Relaxed point defects in Ca3SbN (Pm-3m)

Each is one defect in a periodic cell, named by the atoms that it adds and removes. Nearby atoms may have rearranged, and its site needn't be the most stable one. Unless it was free, the lattice is the bulk crystal's, which may come from another functional.

Sb in place of one Ca atom (Ca29N10Sb11, charge -1), loosely relaxed in r2SCAN:
50
Lattice="9.693 0 -4.8465 4.8465 0 9.693 0 -9.693 4.8465" pbc="T T T"
Ca 9.698 -2.392 -2.459
Sb 9.699 -4.641 -0.239
Ca 7.397 -7.215 -0.012
Sb 4.863 -4.849 -0.007
Ca 2.443 -2.42 -0.007
Ca 7.317 -2.433 0.003
Sb 4.843 -0.006 0.008
Sb 9.698 -0.17 0.273
Sb 9.67 -7.447 2.266
N 7.201 -7.295 2.409
Ca 7.423 -4.887 2.38
Ca 11.958 -4.895 2.372
Ca 2.405 -4.829 2.4
N 7.273 -2.466 2.443
N 12.129 -2.459 2.435
N 2.432 -2.399 2.395
Ca 4.858 -2.45 2.417
Ca 7.273 -0.03 2.432
Ca 12.116 -0.02 2.419
Ca 7.346 -9.686 2.485
Ca 4.849 -7.263 2.451
Ca 9.697 -2.42 2.474
Ca 7.44 -7.32 4.832
Ca 11.948 -7.319 4.802
Ca 2.298 -7.21 4.827
Sb 4.86 -4.861 4.823
Ca 7.257 -2.451 4.843
Ca 2.387 -2.43 4.837
Ca 12.119 -2.435 4.843
Sb 4.844 -0.016 4.845
Sb 9.698 -4.841 4.877
N 2.514 -7.285 7.239
Ca 4.859 -7.265 7.22
Ca 12.131 -4.833 7.248
Ca 4.832 -2.518 7.227
N 12.112 -2.402 7.25
Ca 2.369 -9.681 7.298
N 7.294 -7.282 7.265
N 12.121 -7.275 7.252
Ca 7.297 -4.868 7.264
N 7.266 -2.431 7.268
Ca 9.706 -2.375 7.289
Ca 9.717 -7.316 7.352
Sb 4.843 -4.852 9.642
Sb 9.701 -9.691 9.737
Ca 7.275 -7.275 9.683
Sb 4.846 0 9.656
Ca 4.828 -7.246 12.004
Ca 7.264 -9.689 12.106
N 7.254 -7.267 12.096

Sb in place of one Ca atom (Ca29N10Sb11, charge -3), relaxed in r2SCAN:
50
Lattice="9.693 0 -4.8465 4.8465 0 9.693 0 -9.693 4.8465" pbc="T T T"
Ca 9.703 -2.455 -2.511
N 7.313 -2.365 -2.42
Sb 9.689 -4.69 -0.25
Ca 7.555 -7.276 0.047
Sb 4.867 -4.835 0.045
Ca 7.338 -2.409 0.009
Sb 4.849 -0.001 0.016
Sb 9.704 -0.161 0.244
Ca 7.519 -9.626 2.434
N 7.147 -7.269 2.434
Sb 9.678 -7.271 2.421
Ca 7.459 -4.897 2.428
Ca 11.867 -4.922 2.407
Ca 2.429 -4.845 2.421
N 12.082 -2.486 2.416
N 2.421 -2.4 2.395
Ca 4.85 -2.423 2.421
N 7.28 -2.447 2.447
Ca 7.272 -0.005 2.422
Ca 12.149 -0.037 2.402
Ca 4.845 -7.289 2.508
Ca 9.692 -2.392 2.507
Ca 7.577 -7.257 4.816
Ca 11.833 -7.267 4.788
Sb 4.856 -4.848 4.825
Ca 2.365 -2.441 4.833
Ca 12.121 -2.425 4.844
Sb 4.836 -0.016 4.799
Ca 2.118 -7.285 4.877
Ca 7.277 -2.444 4.867
Sb 9.712 -4.625 5.095
Ca 4.856 -7.252 7.182
Ca 4.816 -2.559 7.219
Ca 2.236 -9.641 7.261
N 2.557 -7.273 7.254
N 7.331 -7.271 7.28
N 12.12 -7.272 7.266
Ca 7.349 -4.839 7.276
Ca 12.094 -4.813 7.282
N 7.275 -2.425 7.268
Ca 9.732 -2.293 7.317
Ca 7.2 -0.01 7.261
Ca 9.747 -7.295 7.45
Sb 4.836 -0.223 9.438
Sb 4.843 -4.872 9.639
Sb 9.706 -9.67 9.742
Ca 7.275 -7.271 9.691
Ca 7.27 -2.404 9.669
Ca 4.801 -7.247 11.928
N 7.219 -7.272 12.102

Sb in place of one Ca atom (Ca29N10Sb11, charge -2, atomic moments summing to 0.5 μB), loosely relaxed in r2SCAN:
50
Lattice="9.693 0 -4.8465 4.8465 0 9.693 0 -9.693 4.8465" pbc="T T T"
Ca 9.703 -2.47 -2.483
N 7.315 -2.375 -2.409
Sb 9.688 -4.743 -0.154
Ca 7.5 -7.304 0.032
Ca 7.31 -2.408 0.01
Sb 4.871 -4.845 0.051
Sb 9.7 -0.109 0.147
Ca 7.475 -9.647 2.405
N 7.173 -7.267 2.432
Sb 9.677 -7.272 2.421
Ca 2.44 -4.857 2.427
Ca 11.913 -4.898 2.433
N 12.079 -2.473 2.406
N 2.42 -2.416 2.407
Ca 4.85 -2.42 2.421
N 7.281 -2.433 2.437
Ca 12.158 -0.03 2.397
Ca 4.846 -7.293 2.485
Ca 7.425 -4.871 2.45
Ca 9.691 -2.378 2.479
Ca 7.504 -7.231 4.83
Ca 11.889 -7.241 4.805
Sb 4.857 -4.855 4.826
Ca 2.392 -2.44 4.832
Ca 12.119 -2.424 4.844
Sb 4.836 -0.005 4.798
Sb 4.855 -9.685 4.854
Ca 2.192 -7.313 4.865
Ca 7.287 -2.429 4.867
Sb 9.707 -4.603 5.1
Ca 2.274 -9.666 7.24
Ca 4.854 -7.252 7.204
Ca 4.824 -2.539 7.215
Ca 7.26 -9.687 7.263
N 2.53 -7.274 7.258
N 7.319 -7.269 7.276
N 12.12 -7.27 7.267
Ca 7.34 -4.835 7.275
Ca 12.083 -4.819 7.288
N 7.273 -2.425 7.268
Ca 9.722 -2.312 7.318
Ca 7.211 -0.015 7.261
Ca 9.735 -7.281 7.411
Sb 4.843 -0.248 9.431
Sb 9.711 -9.662 9.719
Ca 7.276 -7.272 9.692
Sb 4.837 -4.881 9.662
Ca 7.262 -2.419 9.67
Ca 4.812 -7.263 11.968
N 7.23 -7.273 12.107

Ca in place of one N atom (Ca31N9Sb10, charge +1), loosely relaxed in r2SCAN:
50
Lattice="9.693 0 -4.8465 4.8465 0 9.693 0 -9.693 4.8465" pbc="T T T"
Ca 9.64 -2.357 -2.401
Ca 7.176 -0.03 -2.428
Sb 4.78 -0.21 -0.203
Sb 9.655 -9.664 0.03
Sb 9.67 -4.853 0.012
Ca 7.22 -2.428 -0.012
Ca 9.575 -7.282 2.29
N 7.285 -7.26 2.423
Ca 4.858 -7.237 2.45
Ca 2.358 -4.795 2.408
Ca 7.224 -4.809 2.386
Ca 12.124 -4.757 2.432
N 12.064 -2.456 2.442
N 2.382 -2.372 2.424
Ca 4.808 -2.43 2.403
N 7.227 -2.407 2.407
Ca 9.639 -2.415 2.424
Ca 2.469 -0.081 2.424
Ca 7.171 -0.026 2.426
Ca 12.065 -0.039 2.47
Ca 2.18 -7.257 4.656
Sb 4.788 -4.744 4.703
Sb 9.667 -9.674 4.843
Ca 7.571 -7.241 4.753
Sb 9.679 -4.867 4.83
Ca 7.206 -2.426 4.831
Sb 9.647 -0.011 4.827
Ca 2.377 -2.424 4.851
Ca 12.063 -2.403 4.877
Ca 11.832 -7.297 5.018
Sb 4.758 -0.097 4.992
Ca 4.942 -7.388 6.023
Ca 7.161 -4.817 7.244
N 7.207 -2.459 7.249
Ca 9.639 -2.489 7.243
Ca 7.234 -0.051 7.242
N 6.959 -7.273 7.257
N 12.005 -7.278 7.28
Ca 12.092 -4.816 7.307
Ca 4.804 -2.403 7.28
N 12.069 -2.421 7.274
Ca 9.633 -7.272 7.369
Ca 4.94 -7.152 8.498
Ca 12.054 -7.27 9.685
Sb 9.652 -4.867 9.672
Ca 7.215 -2.433 9.675
Ca 7.522 -7.295 9.816
Sb 4.77 -4.633 9.874
Ca 4.767 -7.306 12.089
N 7.231 -7.264 12.104

Ca in place of one N atom (Ca31N9Sb10, charge +3), loosely relaxed in r2SCAN:
50
Lattice="9.693 0 -4.8465 4.8465 0 9.693 0 -9.693 4.8465" pbc="T T T"
Ca 9.635 -2.478 -2.371
N 7.239 -2.445 -2.382
Ca 7.253 -0.036 -2.347
Sb 9.477 -4.759 0.067
Ca 7.251 -2.435 0.051
Sb 4.999 -0.12 0.082
Ca 2.4 -4.767 2.033
Ca 9.588 -7.29 2.401
Ca 7.259 -4.855 2.445
Ca 9.666 -2.42 2.434
Ca 4.873 -7.278 2.506
N 7.272 -7.292 2.466
N 2.407 -2.473 2.463
Ca 4.871 -2.47 2.48
N 12.102 -2.462 2.47
N 7.271 -2.438 2.47
Ca 7.285 -0.045 2.465
Ca 12.088 -0.038 2.48
Ca 12.093 -4.712 2.734
Ca 2.406 -0.198 2.676
N 2.41 -7.238 2.79
Ca 2.408 -8.514 4.723
Ca 2.421 -5.912 4.692
Ca 7.333 -2.513 4.837
Sb 9.725 -9.679 4.873
Ca 7.334 -7.28 4.882
Sb 9.716 -4.896 4.881
Sb 5.052 -4.754 4.925
Ca 2.406 -2.442 4.923
Ca 12.057 -2.385 4.938
Sb 14.366 -0.133 4.92
Ca 12.112 -7.297 5.03
Ca 7.254 -0.111 6.919
Ca 4.933 -7.275 7.232
N 7.244 -7.279 7.325
Ca 9.674 -7.295 7.312
N 12.107 -7.297 7.31
Ca 7.308 -4.829 7.309
Ca 12.057 -4.842 7.323
Ca 4.845 -2.425 7.302
N 7.269 -2.386 7.295
Ca 9.694 -2.425 7.334
Ca 7.251 -7.294 9.648
Sb 4.81 -9.667 9.708
Sb 9.675 -9.681 9.719
Ca 12.032 -7.296 9.73
Sb 4.82 -4.904 9.697
Sb 9.659 -4.882 9.709
Ca 7.258 -2.373 9.667
Ca 4.802 -7.273 12.221

Ca in place of one N atom (Ca31N9Sb10, charge +2, atomic moments summing to 0.3 μB), loosely relaxed in r2SCAN:
50
Lattice="9.693 0 -4.8465 4.8465 0 9.693 0 -9.693 4.8465" pbc="T T T"
Ca 9.64 -2.353 -2.398
Ca 7.182 -0.032 -2.43
Sb 4.771 -0.221 -0.208
Sb 9.662 -9.656 0.025
Sb 9.667 -4.862 0.015
Ca 7.225 -2.43 -0.013
Ca 9.57 -7.282 2.291
N 7.28 -7.264 2.431
Ca 2.353 -4.793 2.403
Ca 7.226 -4.81 2.392
Ca 12.129 -4.757 2.431
N 12.064 -2.457 2.441
N 2.382 -2.369 2.421
Ca 4.806 -2.426 2.396
N 7.225 -2.406 2.407
Ca 9.639 -2.416 2.424
Ca 2.472 -0.075 2.426
Ca 7.161 -0.029 2.427
Ca 4.859 -7.244 2.45
Ca 12.064 -0.039 2.465
Ca 2.184 -7.259 4.656
Sb 4.783 -4.724 4.697
Sb 9.666 -9.67 4.846
Ca 7.586 -7.243 4.755
Sb 9.678 -4.866 4.831
Ca 2.371 -2.421 4.849
Ca 7.209 -2.429 4.832
Sb 9.647 0.001 4.827
Ca 12.062 -2.4 4.875
Ca 11.831 -7.29 5.01
Sb 4.759 -0.128 5.006
Ca 4.956 -7.367 6.013
Ca 9.639 -2.49 7.238
Ca 7.232 -0.051 7.241
N 6.946 -7.273 7.262
N 12.007 -7.277 7.274
Ca 7.162 -4.817 7.251
Ca 12.092 -4.815 7.308
N 7.205 -2.46 7.251
Ca 4.802 -2.401 7.29
N 12.068 -2.421 7.274
Ca 9.642 -7.267 7.366
Ca 4.94 -7.187 8.508
Ca 12.059 -7.273 9.684
Sb 9.652 -4.872 9.682
Ca 7.21 -2.43 9.676
Ca 7.527 -7.29 9.813
Sb 4.767 -4.63 9.867
Ca 4.762 -7.302 12.094
N 7.228 -7.264 12.1

Ca in place of one N atom (Ca31N9Sb10, charge +4, atomic moments summing to 0.2 μB), loosely relaxed in r2SCAN:
50
Lattice="9.693 0 -4.8465 4.8465 0 9.693 0 -9.693 4.8465" pbc="T T T"
Ca 9.628 -2.502 -2.352
N 7.244 -2.444 -2.366
Ca 7.245 -0.04 -2.337
Sb 9.482 -4.795 0.099
Ca 7.239 -2.444 0.064
Sb 4.965 -0.1 0.11
Ca 2.394 -4.762 1.925
Ca 9.524 -7.289 2.418
Ca 4.872 -7.281 2.491
N 7.257 -7.294 2.48
Ca 7.248 -4.856 2.455
N 2.404 -2.505 2.472
Ca 4.872 -2.488 2.494
N 7.266 -2.446 2.48
Ca 9.664 -2.421 2.452
N 12.108 -2.448 2.48
Ca 7.289 -0.059 2.477
Ca 12.081 -0.033 2.498
Ca 2.399 -0.257 2.646
Ca 12.092 -4.668 2.712
N 2.406 -7.221 2.755
Ca 2.429 -5.815 4.561
Ca 2.416 -8.458 4.681
Ca 7.353 -2.529 4.842
Sb 9.734 -9.679 4.851
Ca 7.331 -7.284 4.898
Sb 9.73 -4.926 4.865
Ca 2.402 -2.425 4.934
Sb 14.401 -0.125 4.944
Sb 5.062 -4.772 4.972
Ca 12.054 -2.383 4.952
Ca 12.1 -7.299 5.076
Ca 7.251 -0.117 6.892
Ca 4.996 -7.277 7.255
N 7.259 -7.287 7.334
Ca 9.68 -7.301 7.319
N 12.112 -7.293 7.326
Ca 7.329 -4.829 7.323
Ca 12.04 -4.838 7.333
Ca 4.854 -2.422 7.308
N 7.273 -2.385 7.291
Ca 9.698 -2.421 7.332
Sb 4.779 -9.66 9.693
Sb 9.681 -9.679 9.726
Ca 7.268 -7.309 9.654
Ca 12.029 -7.3 9.739
Sb 4.787 -4.914 9.679
Sb 9.674 -4.885 9.708
Ca 7.27 -2.352 9.651
Ca 4.795 -7.271 12.208

Ca in place of one Sb atom (Ca31N10Sb9, charge +1, atomic moments summing to 0.5 μB), loosely relaxed in r2SCAN:
50
Lattice="9.693 0 -4.8465 4.8465 0 9.693 0 -9.693 4.8465" pbc="T T T"
Ca 9.668 -2.532 -2.344
Ca 7.179 -7.195 0.019
Sb 9.678 -4.836 0.004
Ca 7.232 -2.435 0.012
Ca 12 -0.014 2.328
N 2.418 -7.261 2.424
N 7.246 -7.258 2.439
Ca 4.833 -7.247 2.429
Ca 2.436 -4.839 2.412
Ca 7.243 -4.832 2.436
Ca 12.106 -4.847 2.422
N 2.396 -2.405 2.406
Ca 4.847 -2.418 2.437
N 7.253 -2.424 2.42
Ca 9.664 -2.441 2.39
N 12.106 -2.428 2.41
Ca 7.259 0 2.423
Ca 7.144 -9.691 2.506
Ca 9.669 -7.161 2.509
Sb 9.666 -9.687 4.809
Sb 4.854 -4.838 4.833
Ca 2.4 -2.454 4.837
Ca 12.008 -2.513 4.84
Ca 7.283 -2.42 4.83
Sb 9.67 0 4.819
Ca 14.523 0 4.846
Sb 4.847 -9.687 4.873
Ca 7.234 -7.272 4.864
Ca 2.507 -7.182 4.852
Ca 12.119 -7.239 4.854
Sb 9.666 -4.856 4.862
Sb 4.848 -0.006 4.883
Ca 4.847 -2.531 7.182
Ca 7.371 -0.002 7.188
N 2.413 -7.264 7.283
Ca 4.852 -7.252 7.302
N 7.264 -7.269 7.273
Ca 9.669 -7.275 7.255
N 12.122 -7.287 7.287
Ca 7.274 -4.861 7.258
Ca 12.083 -4.853 7.282
N 7.272 -2.435 7.254
Ca 9.683 -2.444 7.265
N 12.1 -2.432 7.268
Ca 2.512 -9.678 7.362
Ca 7.283 -7.258 9.682
Sb 4.84 -4.857 9.689
Sb 9.68 -4.848 9.691
Ca 7.339 -2.496 9.674
Ca 4.849 -7.161 12.039

Ca in place of one Sb atom (Ca31N10Sb9, charge -1, atomic moments summing to 0.5 μB), loosely relaxed in r2SCAN:
50
Lattice="9.693 0 -4.8465 4.8465 0 9.693 0 -9.693 4.8465" pbc="T T T"
Ca 9.685 -2.489 -2.356
Ca 7.213 0 -2.361
Sb 9.688 -4.827 0.014
Ca 7.254 -2.428 0.005
N 2.429 -7.254 2.416
Ca 4.835 -7.271 2.417
N 7.24 -7.25 2.443
Ca 2.422 -4.847 2.419
Ca 7.258 -4.837 2.432
Ca 12.106 -4.847 2.424
N 2.437 -2.448 2.438
Ca 4.844 -2.405 2.438
N 7.255 -2.429 2.42
Ca 9.671 -2.414 2.381
N 12.092 -2.44 2.409
Ca 7.259 0 2.424
Ca 9.675 -7.203 2.497
Ca 2.463 -0.003 2.488
Ca 12.116 -7.259 4.85
Sb 4.846 -4.854 4.832
Ca 12.043 -2.487 4.841
Ca 2.401 -2.433 4.842
Ca 7.273 -2.411 4.832
Sb 4.843 -0.014 4.819
Sb 9.659 -0.007 4.84
Ca 14.528 0 4.846
Sb 4.857 -9.686 4.853
Sb 9.671 -9.677 4.876
Ca 7.241 -7.28 4.86
Ca 2.474 -7.207 4.851
Sb 9.671 -4.834 4.867
Ca 12.051 -9.69 7.205
Ca 4.841 -2.488 7.198
N 7.277 -2.443 7.249
Ca 7.302 0.001 7.206
N 2.425 -7.253 7.284
Ca 4.846 -7.28 7.31
N 7.261 -7.264 7.271
Ca 9.672 -7.288 7.255
N 12.08 -7.245 7.254
Ca 7.26 -4.856 7.261
Ca 12.096 -4.846 7.275
Ca 9.681 -2.42 7.278
N 12.088 -2.439 7.276
Ca 7.263 -7.267 9.687
Ca 12.059 -7.213 9.691
Sb 4.834 -4.868 9.68
Sb 9.678 -4.846 9.691
Ca 7.304 -2.479 9.693
Ca 4.831 -7.203 12.049

Ca in place of one Sb atom (Ca31N10Sb9, charge -3), loosely relaxed in r2SCAN:
50
Lattice="9.693 0 -4.8465 4.8465 0 9.693 0 -9.693 4.8465" pbc="T T T"
Ca 9.702 -2.49 -2.382
Ca 7.229 -0.016 -2.383
Sb 9.702 -4.805 0.024
Ca 2.472 -2.464 0.019
Ca 7.269 -2.421 -0.003
Ca 4.86 -7.272 2.396
N 7.267 -7.254 2.433
N 2.461 -7.243 2.395
Ca 2.44 -4.854 2.423
Ca 7.28 -4.847 2.416
N 12.099 -2.452 2.405
Ca 4.86 -2.416 2.436
N 7.272 -2.438 2.419
Ca 9.687 -2.406 2.374
Ca 7.272 -0.005 2.418
Ca 9.7 -7.241 2.454
N 2.483 -2.478 2.462
Ca 2.49 -0.02 2.469
Sb 4.902 -9.687 4.829
Ca 7.259 -7.3 4.847
Ca 12.122 -7.275 4.838
Ca 2.49 -7.232 4.837
Sb 4.876 -4.859 4.835
Sb 9.672 -4.835 4.84
Ca 12.055 -2.461 4.846
Ca 2.418 -2.424 4.844
Ca 7.284 -2.397 4.832
Sb 4.858 -0.023 4.807
Sb 9.645 -0.009 4.849
Sb 9.679 -9.67 4.872
Ca 12.054 -9.682 7.211
Ca 9.679 -7.281 7.245
N 12.061 -7.222 7.22
Ca 4.842 -2.456 7.227
N 7.277 -2.448 7.249
Ca 4.853 -7.289 7.306
N 7.272 -7.265 7.261
N 2.445 -7.249 7.275
Ca 7.261 -4.857 7.265
Ca 2.426 -4.849 7.263
Ca 12.101 -4.848 7.259
N 12.083 -2.457 7.285
Ca 9.68 -2.423 7.28
Ca 7.273 -7.278 9.682
Ca 12.065 -7.23 9.662
Sb 4.837 -4.889 9.658
Sb 9.693 -4.841 9.685
Ca 4.848 -0.007 9.685
Ca 7.313 -9.686 12.062
Ca 4.838 -7.208 12.064

Ca in place of one Sb atom (Ca31N10Sb9, charge +2, atomic moments summing to 0.2 μB), loosely relaxed in r2SCAN:
50
Lattice="9.693 0 -4.8465 4.8465 0 9.693 0 -9.693 4.8465" pbc="T T T"
Ca 9.69 -2.549 -2.334
Ca 7.186 -7.157 0.01
Sb 9.695 -4.841 -0.002
Ca 7.249 -2.447 0.009
Ca 0.016 -0.001 -0.002
Sb 4.78 -0.003 0.018
Ca 12.001 -0.019 2.27
N 2.413 -7.287 2.442
Ca 4.845 -7.253 2.429
N 7.261 -7.278 2.425
Ca 2.441 -4.843 2.411
Ca 7.262 -4.837 2.434
N 2.403 -2.401 2.394
Ca 4.86 -2.421 2.435
N 7.265 -2.425 2.413
Ca 9.673 -2.439 2.376
N 12.122 -2.425 2.408
Ca 7.271 -0.003 2.416
Ca 7.146 -9.688 2.548
Ca 9.682 -7.162 2.51
Sb 9.67 -9.687 4.785
Ca 12.124 -7.226 4.847
Sb 4.851 -4.847 4.824
Ca 2.415 -2.469 4.832
Ca 12.027 -2.545 4.82
Ca 7.298 -2.443 4.819
Sb 9.762 -0.004 4.816
Ca 7.244 -7.257 4.86
Ca 2.511 -7.162 4.86
Sb 9.686 -4.852 4.859
Sb 4.874 -0.008 4.894
Ca 7.392 -0.009 7.141
Ca 9.682 -7.277 7.243
Ca 7.28 -4.861 7.246
Ca 4.86 -2.536 7.169
N 12.131 -2.409 7.237
N 2.421 -7.273 7.271
Ca 4.869 -7.258 7.303
N 7.277 -7.273 7.267
N 12.141 -7.296 7.283
Ca 12.1 -4.855 7.27
Ca 2.423 -4.849 7.265
N 7.282 -2.419 7.255
Ca 9.698 -2.445 7.253
Ca 2.538 -9.678 7.4
Ca 7.293 -7.251 9.671
Sb 4.848 -4.856 9.683
Sb 9.69 -4.85 9.683
Ca 7.359 -2.539 9.669
Ca 4.853 -7.151 12.019

Ca in place of one Sb atom (Ca31N10Sb9, charge -2, atomic moments summing to 0.3 μB), relaxed in r2SCAN:
50
Lattice="9.693 0 -4.8465 4.8465 0 9.693 0 -9.693 4.8465" pbc="T T T"
Ca 9.686 -2.486 -2.386
Ca 7.202 -0.009 -2.357
Sb 9.709 -4.824 0.01
Ca 2.472 -2.462 -0.002
Ca 7.254 -2.431 0.001
Ca 4.859 -7.257 2.403
N 2.46 -7.239 2.396
N 7.265 -7.249 2.435
Ca 2.442 -4.84 2.408
Ca 7.267 -4.838 2.422
N 12.098 -2.451 2.398
N 2.454 -2.45 2.436
Ca 4.854 -2.41 2.433
N 7.267 -2.431 2.418
Ca 9.682 -2.415 2.365
Ca 7.271 0 2.416
Ca 12.058 -0.006 2.366
Ca 9.698 -7.214 2.487
Sb 4.875 -9.683 4.83
Ca 12.136 -7.273 4.848
Ca 2.508 -7.214 4.839
Sb 4.858 -4.859 4.841
Sb 9.679 -4.842 4.841
Ca 12.033 -2.488 4.841
Ca 2.407 -2.424 4.833
Ca 7.283 -2.404 4.828
Sb 4.856 -0.018 4.824
Sb 9.688 -9.679 4.855
Ca 7.257 -7.296 4.852
Sb 9.664 -0.02 4.851
Ca 9.688 -7.291 7.246
N 12.09 -7.247 7.245
Ca 4.844 -2.483 7.195
N 7.278 -2.445 7.246
Ca 2.486 -9.691 7.315
Ca 4.86 -7.284 7.314
N 7.277 -7.262 7.262
N 2.445 -7.246 7.281
Ca 7.275 -4.857 7.258
Ca 12.102 -4.856 7.273
Ca 2.424 -4.848 7.266
N 12.085 -2.455 7.283
Ca 9.684 -2.443 7.279
Ca 7.287 -7.27 9.678
Ca 12.072 -7.239 9.683
Sb 4.84 -4.877 9.668
Sb 9.691 -4.857 9.684
Ca 7.339 -9.684 12.038
Ca 4.857 -7.212 12.065
Ca 4.845 -9.69 14.529

One N vacancy (Ca60N19Sb20, charge +3), relaxed in r2SCAN:
99
Lattice="4.8465 9.693 9.693 9.693 -4.8465 9.693 4.8465 9.693 -9.693" pbc="T T T"
Sb 4.896 9.748 -4.895
Ca 7.263 7.23 -4.819
Ca 7.269 12.116 -4.63
Ca 7.278 4.84 -2.417
Ca 4.846 7.27 -2.422
N 7.261 7.261 -2.416
Ca 9.685 7.261 -2.426
Ca 7.269 9.668 -2.376
N 7.27 12.116 -2.41
Ca 9.719 12.114 -2.379
Ca 2.424 2.424 -0.217
Sb 0.05 0.054 0.049
Sb 9.693 4.847 0
Ca 7.278 7.266 0.005
Ca 12.075 7.277 -0.025
Sb 4.847 9.684 -0.005
Sb 9.703 9.696 -0.005
Ca 7.27 12.116 0.02
Sb 9.691 14.548 -0.004
Sb 4.798 4.793 0.051
Ca 2.415 -0.214 2.424
Ca 5.064 2.424 2.424
N 7.283 2.417 2.424
Ca 9.707 2.41 2.422
N 12.118 2.427 2.423
Ca 12.069 4.826 2.423
Ca 7.317 4.868 2.424
Ca 4.879 7.305 2.426
N 7.269 7.267 2.424
Ca 9.679 7.284 2.423
N 12.103 7.277 2.423
Ca 14.323 7.269 2.424
Ca 7.288 9.699 2.422
Ca 12.075 9.725 2.425
N 7.27 12.116 2.423
Ca 9.686 12.134 2.423
N 12.12 12.118 2.424
Ca 12.102 14.528 2.422
Ca 9.661 16.928 2.425
N 12.115 16.954 2.424
Sb 4.791 0.049 4.796
Ca 12.107 2.429 4.843
Sb 4.797 4.793 4.797
Sb 9.692 4.846 4.847
Ca 7.279 7.266 4.843
Sb 14.596 9.646 4.796
Ca 7.269 12.116 4.826
Ca 12.121 12.129 4.844
Sb 14.539 14.539 4.845
Sb 9.684 -0.002 4.852
Ca 7.313 2.416 4.873
Ca 12.073 7.277 4.873
Sb 4.848 9.685 4.851
Sb 9.701 9.697 4.852
Sb 9.692 14.548 4.852
Ca 9.666 -2.421 7.224
Ca 12.116 0.027 7.222
Ca 7.269 9.666 7.221
Ca 9.72 12.115 7.224
N 7.26 -2.415 7.264
Ca 7.269 0 7.271
N 7.279 2.415 7.278
Ca 9.7 2.433 7.275
N 12.125 2.433 7.265
Ca 7.278 4.84 7.267
Ca 12.108 4.854 7.266
Ca 4.847 7.269 7.271
N 7.261 7.26 7.265
Ca 9.686 7.261 7.275
N 12.107 7.278 7.277
Ca 14.513 7.272 7.314
Ca 12.117 9.693 7.271
Ca 16.964 9.719 7.316
N 7.27 12.117 7.256
N 12.126 12.108 7.264
Ca 14.547 12.125 7.268
N 16.971 12.125 7.277
Ca 16.955 14.547 7.275
Sb 9.749 -0.048 9.745
Ca 7.273 2.435 9.697
Ca 12.123 2.463 9.667
Sb 9.693 4.847 9.695
Ca 7.263 7.231 9.666
Ca 12.113 7.259 9.697
Sb 9.637 9.741 9.744
Sb 14.531 9.69 9.688
Ca 12.158 12.109 9.668
Ca 16.955 12.12 9.698
Ca 12.124 0.215 12.117
N 12.117 2.433 12.117
Ca 9.671 2.465 12.116
Ca 12.131 4.858 12.116
Ca 9.715 7.229 12.117
N 12.113 7.268 12.116
Ca 14.546 7.252 12.115
Ca 12.158 9.662 12.118
Ca 16.945 9.687 12.116
Ca 12.112 7.257 14.536
Ca 12.123 2.465 14.568

One Ca vacancy (Ca59N20Sb20, charge -2), relaxed in r2SCAN:
99
Lattice="4.8465 9.693 9.693 9.693 -4.8465 9.693 4.8465 9.693 -9.693" pbc="T T T"
Ca 7.098 12.118 -4.938
Ca 7.285 7.29 -4.842
Sb 4.852 9.617 -4.772
Ca 9.67 12.116 -2.486
Ca 7.269 4.848 -2.421
Ca 4.847 7.266 -2.415
N 7.279 7.266 -2.411
Ca 9.715 7.274 -2.363
Ca 7.273 9.696 -2.44
N 7.254 12.118 -2.431
Ca 7.285 2.425 0.006
Sb 9.694 4.844 -0.007
Sb 4.845 4.852 -0.008
Ca 7.255 7.271 0.006
Sb 9.681 9.701 -0.007
Ca 7.293 12.112 -0.005
Ca 12.099 12.1 -0.005
Sb 9.697 14.526 -0.002
Ca 2.25 2.425 0.091
Ca 12.287 7.271 0.091
Ca 2.256 0.093 2.424
N 2.584 2.425 2.423
Ca 4.85 2.425 2.423
N 7.312 2.431 2.423
N 12.144 2.427 2.424
Ca 9.734 2.484 2.426
Ca 7.269 4.848 2.421
Ca 12.292 4.94 2.424
Ca 4.805 7.212 2.424
N 7.227 7.265 2.423
Ca 9.688 7.271 2.424
N 11.955 7.271 2.423
Ca 12.282 9.604 2.424
Ca 7.241 9.68 2.422
N 7.271 12.11 2.423
Ca 9.714 12.053 2.423
N 12.124 12.114 2.423
Ca 7.277 14.536 2.422
Ca 12.116 14.541 2.422
Ca 9.703 16.931 2.422
N 12.107 16.968 2.423
Sb 9.702 -0.001 4.835
Ca 7.285 2.426 4.84
Ca 12.131 2.437 4.844
Ca 7.252 7.271 4.841
Ca 12.288 7.271 4.754
Sb 9.698 14.528 4.847
Sb 14.533 14.556 4.848
Sb 4.859 -0.005 4.852
Sb 9.694 4.843 4.855
Sb 4.845 4.853 4.854
Sb 9.68 9.7 4.852
Sb 14.534 9.772 4.921
Ca 7.295 12.113 4.852
Ca 12.099 12.099 4.851
Ca 9.692 -2.421 7.231
Ca 9.715 7.273 7.207
N 7.285 -2.422 7.277
Ca 7.266 0 7.288
Ca 12.109 -0.003 7.287
N 7.26 2.43 7.258
Ca 9.693 2.431 7.265
N 12.116 2.425 7.27
Ca 7.27 4.848 7.271
Ca 12.123 4.853 7.254
Ca 4.846 7.266 7.265
N 7.278 7.266 7.259
N 12.131 7.272 7.261
Ca 14.539 7.271 7.305
Ca 7.273 9.696 7.288
Ca 12.112 9.693 7.253
Ca 16.955 9.69 7.254
N 7.253 12.118 7.278
Ca 9.67 12.116 7.329
N 12.106 12.123 7.282
Ca 14.538 12.124 7.278
N 16.962 12.118 7.27
Ca 16.97 14.545 7.287
Sb 9.686 0.079 9.618
Sb 4.852 9.617 9.618
Ca 12.103 2.412 9.696
Sb 9.689 4.862 9.692
Sb 14.53 4.852 9.705
Ca 7.286 7.29 9.688
Ca 12.091 7.277 9.686
Sb 9.706 9.689 9.687
Sb 14.547 9.691 9.705
Ca 16.974 12.13 9.697
Ca 11.94 -0.09 12.115
N 12.087 2.423 12.116
Ca 9.682 2.458 12.115
Ca 12.108 4.853 12.115
Ca 9.671 7.336 12.115
N 12.113 7.279 12.115
Ca 14.539 7.272 12.115
Ca 12.145 9.71 12.116
Ca 12.101 2.413 14.537
Sb 14.53 4.851 14.527
Ca 12.091 7.277 14.544
